Relaxed structures from a DFT study of interstitial O at the P core of the Lomer edge dislocation in GaP (F-43m)

They can include metastable forms and reference structures, such as a clean host or a free molecule. Learned potentials proposed many of the starting structures, and made any amorphous part.

The defect in the perfect supercell (Ga288OP288, charge -1), relaxed in r2SCAN:
577
Lattice="20.0321 -18.8864 0 20.0321 18.8864 0 0 0 15.4207" pbc="T T T"
Ga 22.257 -15.739 -0.001
P 22.259 -13.378 -0.001
Ga 17.807 -12.589 -0.002
Ga 24.485 -12.593 -0.001
P 17.809 -10.229 -0.001
P 24.486 -10.232 0
Ga 20.035 -9.444 0
Ga 26.713 -9.447 0
P 20.038 -7.083 -0.001
P 26.713 -7.086 0.001
Ga 22.264 -6.297 0
Ga 28.938 -6.299 0.008
P 22.266 -3.936 -0.002
P 28.94 -3.937 0
P 35.609 -3.931 0
Ga 11.13 -3.15 -0.001
Ga 4.448 -3.146 -0.001
Ga 31.164 -3.146 0.002
P 4.449 -0.786 -0.002
P 11.13 -0.791 -0.001
Ga 6.676 -0.002 -0.001
Ga 13.357 -0.01 0
P 13.358 2.35 0.001
P 6.677 2.358 -0.001
Ga 8.904 3.142 -0.001
Ga 15.585 3.134 0.001
Ga 28.928 3.169 0.002
P 8.904 5.502 0
P 15.586 5.494 0.004
P 28.93 5.527 0
Ga 11.131 6.286 0.001
Ga 17.808 6.292 -0.001
Ga 31.159 6.307 -0.001
P 11.131 8.647 0.003
P 17.806 8.654 0
Ga 13.354 9.44 0
Ga 20.031 9.443 -0.001
P 13.353 11.805 0.003
P 20.029 11.805 0
Ga 15.578 12.593 0
Ga 22.254 12.592 -0.001
P 22.254 14.953 -0.001
Ga 17.803 15.741 0
Ga 18.918 -15.737 1.926
P 18.92 -13.376 1.926
P 25.597 -13.38 1.927
Ga 14.467 -12.585 1.925
Ga 21.146 -12.591 1.926
P 14.469 -10.225 1.925
P 21.148 -10.23 1.927
P 27.825 -10.234 1.928
Ga 10.014 -9.433 1.924
Ga 16.695 -9.442 1.926
Ga 23.375 -9.444 1.927
P 10.016 -7.075 1.925
P 16.698 -7.082 1.926
P 23.377 -7.084 1.928
P 30.052 -7.086 1.935
Ga 12.243 -6.294 1.925
Ga 18.925 -6.297 1.927
Ga 25.604 -6.297 1.93
Ga 32.277 -6.296 1.939
P 5.561 -3.931 1.926
P 12.244 -3.935 1.926
P 18.926 -3.938 1.926
P 25.604 -3.936 1.928
P 32.274 -3.931 1.935
Ga 14.471 -3.153 1.925
Ga 21.152 -3.15 1.926
Ga 7.788 -3.147 1.926
Ga 27.83 -3.148 1.93
Ga 34.499 -3.145 1.931
P 1.11 -0.786 1.926
P 7.789 -0.787 1.926
P 14.472 -0.795 1.925
P 21.148 -0.79 1.925
P 27.825 -0.785 1.924
P 34.497 -0.782 1.926
Ga 3.336 0 1.926
Ga 10.016 -0.004 1.926
Ga 16.7 -0.014 1.923
Ga 23.373 -0.001 1.923
Ga 30.049 0.007 1.919
Ga 36.723 0.003 1.926
P 16.702 2.344 1.921
P 3.338 2.361 1.926
P 10.017 2.356 1.926
P 23.37 2.361 1.923
P 30.045 2.372 1.921
P 36.724 2.365 1.925
Ga 5.564 3.146 1.926
Ga 12.244 3.139 1.926
Ga 18.924 3.142 1.924
Ga 25.594 3.151 1.921
Ga 32.271 3.157 1.923
P 12.244 5.5 1.927
P 18.923 5.503 1.924
P 25.594 5.514 1.923
P 32.273 5.518 1.924
Ga 7.792 6.291 1.927
Ga 14.469 6.289 1.926
Ga 21.147 6.294 1.924
Ga 27.813 6.319 1.919
P 14.467 8.654 1.926
P 21.146 8.655 1.925
P 27.817 8.675 1.922
Ga 10.019 9.439 1.931
Ga 16.693 9.443 1.926
Ga 23.37 9.445 1.925
P 16.689 11.805 1.93
P 23.368 11.806 1.926
Ga 18.915 12.591 1.928
Ga 25.593 12.596 1.926
P 18.914 14.953 1.928
Ga 21.14 15.739 1.927
P 31.158 -0.776 3.848
Ga 26.706 0.004 3.849
P 26.707 2.368 3.848
Ga 15.587 3.125 3.845
Ga 28.921 3.189 3.829
P 15.592 5.48 3.837
P 28.927 5.541 3.841
Ga 31.159 6.312 3.848
P 17.809 8.651 3.85
Ga 20.029 -18.885 3.854
P 20.031 -16.524 3.853
Ga 22.257 -15.739 3.853
P 15.581 -13.372 3.852
P 22.259 -13.378 3.853
Ga 17.808 -12.588 3.853
Ga 24.485 -12.592 3.854
P 11.129 -10.217 3.851
P 17.809 -10.228 3.853
P 24.488 -10.231 3.855
Ga 13.356 -9.436 3.852
Ga 20.036 -9.443 3.853
Ga 26.714 -9.446 3.857
P 13.357 -7.078 3.853
P 20.039 -7.083 3.854
P 26.717 -7.084 3.859
Ga 8.902 -6.292 3.853
Ga 15.585 -6.296 3.853
Ga 22.266 -6.296 3.856
Ga 28.943 -6.296 3.864
P 8.902 -3.933 3.853
P 15.586 -3.937 3.853
P 22.266 -3.935 3.855
P 28.942 -3.934 3.861
P 35.607 -3.931 3.862
Ga 11.13 -3.151 3.853
Ga 17.813 -3.153 3.854
Ga 4.447 -3.147 3.854
Ga 24.493 -3.148 3.856
Ga 31.168 -3.146 3.87
P 4.448 -0.787 3.854
P 11.13 -0.793 3.852
P 17.812 -0.794 3.853
P 24.484 -0.786 3.851
P 37.835 -0.784 3.854
Ga 6.675 -0.002 3.854
Ga 13.357 -0.011 3.852
Ga 20.036 -0.004 3.853
Ga 33.383 0.01 3.853
P 13.359 2.347 3.851
P 6.676 2.358 3.854
P 20.035 2.357 3.853
P 33.385 2.371 3.851
Ga 8.903 3.142 3.854
Ga 22.259 3.147 3.852
Ga 35.612 3.154 3.853
P 8.905 5.503 3.855
P 22.258 5.508 3.852
Ga 11.132 6.286 3.854
Ga 17.809 6.288 3.851
Ga 24.482 6.299 3.851
P 11.131 8.648 3.857
P 24.482 8.66 3.852
Ga 13.354 9.443 3.855
Ga 20.032 9.442 3.851
Ga 26.705 9.453 3.852
P 13.348 11.811 3.876
P 20.029 11.803 3.854
P 26.706 11.811 3.853
Ga 15.574 12.592 3.86
Ga 22.254 12.592 3.853
P 22.253 14.952 3.854
Ga 17.8 15.74 3.857
Ga 30.015 0.091 5.722
P 14.49 8.591 5.742
Ga 18.919 -15.735 5.78
P 18.921 -13.374 5.78
P 25.596 -13.382 5.781
Ga 14.47 -12.577 5.778
Ga 21.146 -12.589 5.78
P 14.471 -10.219 5.779
P 21.148 -10.229 5.781
P 27.825 -10.237 5.784
Ga 10.015 -9.435 5.779
Ga 16.698 -9.438 5.78
Ga 23.373 -9.443 5.782
P 10.016 -7.076 5.78
P 16.699 -7.079 5.781
P 23.381 -7.081 5.784
P 30.055 -7.093 5.792
Ga 12.243 -6.293 5.78
Ga 18.926 -6.295 5.782
Ga 25.609 -6.296 5.79
Ga 32.271 -6.296 5.828
P 5.56 -3.934 5.781
P 12.243 -3.935 5.781
P 18.927 -3.936 5.782
P 25.608 -3.932 5.785
P 32.266 -3.915 5.819
Ga 7.787 -3.15 5.781
Ga 14.471 -3.152 5.781
Ga 21.153 -3.149 5.782
Ga 27.837 -3.148 5.795
Ga 34.492 -3.141 5.79
P 1.109 -0.788 5.781
P 7.787 -0.791 5.78
P 14.471 -0.793 5.78
P 21.15 -0.788 5.781
P 27.822 -0.777 5.775
P 34.497 -0.776 5.782
Ga 3.334 -0.002 5.781
Ga 10.014 -0.01 5.78
Ga 16.698 -0.009 5.78
Ga 23.375 0.001 5.78
Ga 36.724 0.006 5.782
P 10.015 2.348 5.779
P 16.698 2.35 5.779
P 3.337 2.359 5.781
P 23.373 2.362 5.78
P 30.032 2.432 5.752
P 36.726 2.368 5.781
Ga 5.562 3.143 5.781
Ga 12.242 3.127 5.777
Ga 18.922 3.142 5.78
Ga 25.597 3.153 5.777
Ga 32.273 3.176 5.771
P 12.245 5.483 5.775
P 18.921 5.503 5.779
P 25.596 5.514 5.779
P 32.275 5.532 5.776
Ga 14.479 6.244 5.762
Ga 7.79 6.287 5.783
Ga 21.145 6.294 5.78
Ga 27.818 6.311 5.777
P 21.144 8.655 5.78
P 27.82 8.669 5.779
Ga 10.021 9.428 5.789
Ga 16.697 9.432 5.778
Ga 23.369 9.444 5.78
P 16.691 11.798 5.784
P 23.368 11.805 5.781
Ga 18.916 12.587 5.781
Ga 25.592 12.594 5.781
P 18.912 14.95 5.784
Ga 21.138 15.737 5.782
Ga 31.119 -2.908 7.635
P 20.03 -16.526 7.708
Ga 22.256 -15.741 7.708
P 15.587 -13.357 7.707
P 22.258 -13.379 7.708
Ga 17.814 -12.58 7.708
Ga 24.483 -12.594 7.708
P 11.129 -10.217 7.707
P 17.812 -10.221 7.708
P 24.486 -10.231 7.708
Ga 13.357 -9.436 7.708
Ga 20.039 -9.439 7.709
Ga 26.712 -9.443 7.708
P 13.357 -7.077 7.708
P 20.041 -7.08 7.709
P 26.735 -7.075 7.714
Ga 8.902 -6.293 7.708
Ga 15.585 -6.295 7.709
Ga 22.267 -6.294 7.71
Ga 28.979 -6.297 7.731
P 8.902 -3.934 7.708
P 15.585 -3.936 7.709
P 22.267 -3.933 7.71
P 28.974 -3.916 7.721
P 35.593 -3.946 7.72
Ga 11.129 -3.152 7.708
Ga 17.812 -3.151 7.709
Ga 4.446 -3.15 7.709
Ga 24.494 -3.146 7.711
P 4.446 -0.791 7.709
P 11.129 -0.793 7.708
P 17.811 -0.792 7.708
P 24.489 -0.784 7.708
P 37.832 -0.789 7.709
P 31.129 -0.598 7.651
Ga 6.673 -0.009 7.708
Ga 13.357 -0.011 7.708
Ga 20.036 -0.003 7.708
Ga 26.713 0.009 7.705
Ga 33.395 0.057 7.695
P 6.671 2.349 7.708
P 13.357 2.348 7.708
P 20.035 2.358 7.708
P 26.71 2.37 7.706
P 33.394 2.408 7.702
Ga 8.899 3.127 7.707
Ga 15.584 3.131 7.708
Ga 22.259 3.148 7.707
Ga 28.928 3.176 7.702
Ga 35.622 3.174 7.706
P 8.896 5.484 7.708
P 15.584 5.489 7.706
P 22.258 5.509 7.708
P 28.931 5.533 7.706
Ga 11.126 6.255 7.703
Ga 17.806 6.286 7.707
Ga 24.482 6.299 7.707
Ga 31.16 6.311 7.706
P 11.128 8.607 7.707
P 17.806 8.647 7.708
P 24.482 8.659 7.708
Ga 13.382 9.32 7.664
Ga 20.03 9.44 7.708
Ga 26.706 9.451 7.708
P 13.401 11.648 7.66
P 20.029 11.801 7.709
P 26.706 11.81 7.708
Ga 15.575 12.567 7.721
Ga 22.254 12.59 7.708
P 22.252 14.95 7.709
Ga 17.79 15.729 7.711
Ga 20.026 18.884 7.708
O 31.984 -5.035 9.18
Ga 18.929 -15.723 9.636
P 18.926 -13.365 9.636
P 25.576 -13.406 9.637
Ga 14.471 -12.577 9.636
Ga 21.151 -12.585 9.636
P 27.775 -10.297 9.637
P 14.471 -10.219 9.636
P 21.151 -10.226 9.636
Ga 10.015 -9.435 9.636
Ga 16.698 -9.438 9.636
Ga 23.377 -9.441 9.637
P 10.016 -7.077 9.636
P 16.699 -7.079 9.636
P 23.382 -7.08 9.637
Ga 32.264 -6.78 9.624
Ga 12.243 -6.294 9.636
Ga 18.926 -6.295 9.637
Ga 25.61 -6.294 9.636
P 5.56 -3.934 9.636
P 12.243 -3.935 9.636
P 18.926 -3.935 9.636
P 25.611 -3.932 9.637
P 32.239 -3.534 9.583
Ga 7.787 -3.15 9.636
Ga 14.471 -3.152 9.636
Ga 21.152 -3.148 9.637
Ga 27.839 -3.141 9.635
Ga 34.534 -3.062 9.64
P 1.105 -0.791 9.636
P 7.787 -0.791 9.636
P 14.47 -0.793 9.636
P 21.15 -0.788 9.636
P 27.827 -0.776 9.635
P 34.513 -0.713 9.633
Ga 3.33 -0.008 9.636
Ga 10.014 -0.009 9.636
Ga 16.697 -0.009 9.636
Ga 23.376 0.001 9.635
Ga 36.741 0.037 9.634
Ga 30.034 0.057 9.635
P 10.014 2.349 9.637
P 3.328 2.35 9.636
P 16.697 2.35 9.636
P 23.373 2.362 9.635
P 30.041 2.408 9.637
P 36.736 2.391 9.635
Ga 5.552 3.126 9.636
Ga 12.242 3.129 9.637
Ga 18.922 3.142 9.636
Ga 25.598 3.153 9.635
Ga 32.275 3.173 9.635
P 12.242 5.486 9.637
P 18.92 5.503 9.636
P 25.596 5.514 9.635
P 32.275 5.53 9.635
Ga 7.767 6.243 9.636
Ga 14.472 6.263 9.64
Ga 21.145 6.293 9.636
Ga 27.819 6.31 9.635
P 14.472 8.619 9.638
P 21.144 8.654 9.636
P 27.82 8.668 9.636
Ga 9.963 9.316 9.639
Ga 16.692 9.425 9.637
Ga 23.369 9.444 9.636
P 16.698 11.789 9.64
P 23.368 11.804 9.636
Ga 18.92 12.587 9.638
Ga 25.593 12.593 9.636
P 18.911 14.948 9.637
Ga 21.137 15.735 9.636
P 29.98 -7.245 9.653
P 20.03 -16.524 11.564
Ga 22.256 -15.741 11.565
P 15.584 -13.363 11.564
P 22.256 -13.38 11.565
Ga 17.811 -12.583 11.564
Ga 24.482 -12.597 11.566
P 11.129 -10.218 11.564
P 17.811 -10.224 11.564
P 24.482 -10.235 11.566
Ga 26.708 -9.453 11.567
Ga 13.357 -9.437 11.564
Ga 20.038 -9.441 11.564
P 13.357 -7.078 11.564
P 20.04 -7.081 11.564
P 26.717 -7.088 11.566
Ga 8.902 -6.293 11.564
Ga 15.585 -6.295 11.564
Ga 22.267 -6.295 11.564
Ga 28.952 -6.32 11.567
P 8.902 -3.934 11.564
P 15.585 -3.936 11.564
P 22.267 -3.934 11.564
P 28.958 -3.946 11.555
P 35.605 -3.93 11.559
Ga 11.129 -3.151 11.564
Ga 17.812 -3.152 11.564
Ga 4.446 -3.149 11.564
Ga 24.494 -3.147 11.563
Ga 31.148 -3.054 11.6
P 4.446 -0.79 11.564
P 11.129 -0.793 11.564
P 17.811 -0.792 11.564
P 24.489 -0.785 11.563
P 37.834 -0.783 11.562
P 31.15 -0.707 11.575
Ga -0.004 0 11.564
Ga 6.674 -0.007 11.564
Ga 13.357 -0.01 11.565
Ga 20.036 -0.003 11.563
Ga 26.713 0.006 11.564
Ga 33.39 0.038 11.57
P 13.357 2.348 11.566
P 6.673 2.351 11.564
P 20.035 2.358 11.564
P 26.71 2.368 11.563
P 33.388 2.392 11.565
Ga 8.901 3.131 11.566
Ga 15.584 3.131 11.565
Ga 22.259 3.148 11.563
Ga 28.928 3.176 11.568
Ga 35.618 3.165 11.564
P 8.899 5.489 11.566
P 15.585 5.489 11.569
P 22.258 5.509 11.563
P 28.931 5.532 11.565
Ga 11.13 6.263 11.571
Ga 17.807 6.287 11.565
Ga 24.482 6.299 11.563
Ga 31.16 6.31 11.564
P 11.128 8.618 11.571
P 17.806 8.648 11.566
P 24.482 8.659 11.563
Ga 13.365 9.384 11.584
Ga 20.03 9.441 11.564
Ga 26.706 9.451 11.563
P 13.379 11.746 11.611
P 20.03 11.802 11.566
P 26.706 11.81 11.564
Ga 15.587 12.589 11.556
Ga 22.255 12.591 11.565
P 22.252 14.951 11.564
Ga 17.801 15.738 11.566
Ga 18.918 -15.736 13.491
P 18.919 -13.376 13.492
P 25.596 -13.383 13.493
Ga 14.469 -12.581 13.492
Ga 21.145 -12.591 13.492
P 14.47 -10.222 13.492
P 21.146 -10.23 13.493
P 27.823 -10.239 13.493
Ga 10.014 -9.435 13.491
Ga 16.697 -9.44 13.492
Ga 23.372 -9.445 13.493
P 10.016 -7.077 13.492
P 16.699 -7.081 13.492
P 23.376 -7.084 13.493
P 30.049 -7.097 13.502
Ga 12.243 -6.294 13.492
Ga 18.926 -6.297 13.491
Ga 25.602 -6.299 13.492
Ga 32.263 -6.296 13.498
P 5.56 -3.932 13.492
P 12.243 -3.935 13.492
P 18.927 -3.938 13.491
P 25.606 -3.937 13.49
P 32.271 -3.929 13.488
Ga 14.471 -3.152 13.492
Ga 27.836 -3.157 13.483
Ga 7.787 -3.149 13.492
Ga 21.153 -3.15 13.491
Ga 34.497 -3.144 13.491
P 1.11 -0.787 13.492
P 7.788 -0.79 13.492
P 14.471 -0.793 13.492
P 21.15 -0.789 13.49
P 27.827 -0.789 13.488
P 34.497 -0.78 13.489
Ga 3.335 -0.001 13.492
Ga 10.015 -0.008 13.492
Ga 16.697 -0.009 13.492
Ga 23.375 0 13.49
Ga 30.037 0.041 13.504
Ga 36.724 0.005 13.49
P 3.337 2.359 13.492
P 10.016 2.351 13.494
P 16.698 2.351 13.493
P 23.373 2.361 13.49
P 30.041 2.395 13.498
P 36.724 2.366 13.491
Ga 5.563 3.143 13.492
Ga 12.243 3.131 13.495
Ga 18.922 3.143 13.491
Ga 25.597 3.152 13.491
Ga 32.272 3.167 13.495
P 12.245 5.488 13.498
P 18.921 5.504 13.492
P 25.596 5.513 13.491
P 32.273 5.525 13.492
Ga 7.79 6.286 13.492
Ga 14.473 6.268 13.499
Ga 21.145 6.294 13.491
Ga 27.818 6.31 13.492
P 14.477 8.624 13.508
P 21.143 8.655 13.492
P 27.819 8.668 13.492
Ga 10.018 9.425 13.494
Ga 16.694 9.439 13.492
Ga 23.368 9.445 13.491
P 16.69 11.804 13.492
P 23.368 11.806 13.492
Ga 18.917 12.59 13.493
Ga 25.592 12.595 13.491
P 18.916 14.952 13.493
Ga 21.141 15.739 13.492
P 20.031 -16.524 15.419
P 15.58 -13.373 15.419
P 11.128 -10.22 15.419
Ga 13.356 -9.438 15.419
P 13.357 -7.079 15.419
Ga 8.902 -6.291 15.419
Ga 15.585 -6.297 15.419
P 8.902 -3.932 15.419
P 15.586 -3.938 15.419
Ga 17.813 -3.155 15.418
Ga 24.492 -3.15 15.419
P 17.812 -0.796 15.417
P 24.487 -0.788 15.418
P 31.159 -0.78 15.413
P 37.835 -0.784 15.419
Ga -0.003 0.001 15.419
Ga 20.036 -0.004 15.418
Ga 26.712 -0.001 15.415
Ga 33.385 0.007 15.418
P 20.035 2.357 15.418
P 26.709 2.363 15.417
P 33.385 2.369 15.418
Ga 22.259 3.147 15.417
Ga 35.612 3.153 15.419
P 22.258 5.508 15.417
Ga 24.481 6.3 15.417
P 24.482 8.66 15.418
Ga 26.704 9.455 15.416
P 26.706 11.813 15.418
